Relaxed crystal structures

Na3SbS4 (I-43m), relaxed in r2SCAN:
{"group": "I-43m", "cell": {"a": 7.176}, "sites": [["Na", "6b", 0, 0.5, 0.5], ["Sb", "2a", 0, 0, 0], ["S", "8c", 0.1887, 0.1887, 0.1887]]}

NaAlS2 (I4/mcm), relaxed in r2SCAN:
{"group": "I4/mcm", "cell": {"a": 7.269, "c": 6.048}, "sites": [["Na", "4a", 0, 0, 0.25], ["Al", "4b", 0, 0.5, 0.25], ["S", "8h", 0.1649, 0.6649, 0]]}

NaAlS2 (I4/mcm), relaxed in PBEsol:
{"group": "I4/mcm", "cell": {"a": 7.184, "c": 6.027}, "sites": [["Na", "4a", 0, 0, 0.25], ["Al", "4b", 0, 0.5, 0.25], ["S", "8h", 0.168, 0.668, 0]]}

Na2WS4 (I-42m), relaxed in r2SCAN:
{"group": "I-42m", "cell": {"a": 7.004, "c": 7.715}, "sites": [["Na", "4c", 0, 0.5, 0], ["W", "2a", 0, 0, 0], ["S", "8i", 0.1815, 0.1815, 0.1644]]}

NaAuS2 (P4/mbm), relaxed in r2SCAN:
{"group": "P4/mbm", "cell": {"a": 7.085, "c": 3.449}, "sites": [["Na", "2a", 0, 0, 0], ["Au", "2d", 0, 0.5, 0], ["S", "4h", 0.1614, 0.6614, 0.5]]}

NaGaS2 (I4/mcm), relaxed in r2SCAN:
{"group": "I4/mcm", "cell": {"a": 7.257, "c": 6.119}, "sites": [["Na", "4a", 0, 0, 0.25], ["Ga", "4b", 0, 0.5, 0.25], ["S", "8h", 0.1673, 0.6673, 0]]}

Na3BiS4 (I-43m), relaxed in r2SCAN:
{"group": "I-43m", "cell": {"a": 7.226}, "sites": [["Na", "6b", 0, 0.5, 0.5], ["Bi", "2a", 0, 0, 0], ["S", "8c", 0.196, 0.196, 0.196]]}

NaGaS2 (I-42d), relaxed in r2SCAN:
{"group": "I-42d", "cell": {"a": 6.326, "c": 9.093}, "sites": [["Ga", "4a", 0, 0, 0], ["Na", "4b", 0, 0, 0.5], ["S", "8d", 0.1872, 0.25, 0.125]]}

NaGaS2 (Pna21), relaxed in r2SCAN:
{"group": "Pna2_1", "cell": {"a": 6.451, "b": 9.065, "c": 6.313}, "sites": [["Ga", "4a", 0.062, 0.1261, 0], ["Na", "4a", 0.0572, 0.6205, -0.0301], ["S", "4a", 0.0295, 0.095, 0.3578], ["S", "4a", 0.4026, 0.1594, 0.9081]]}
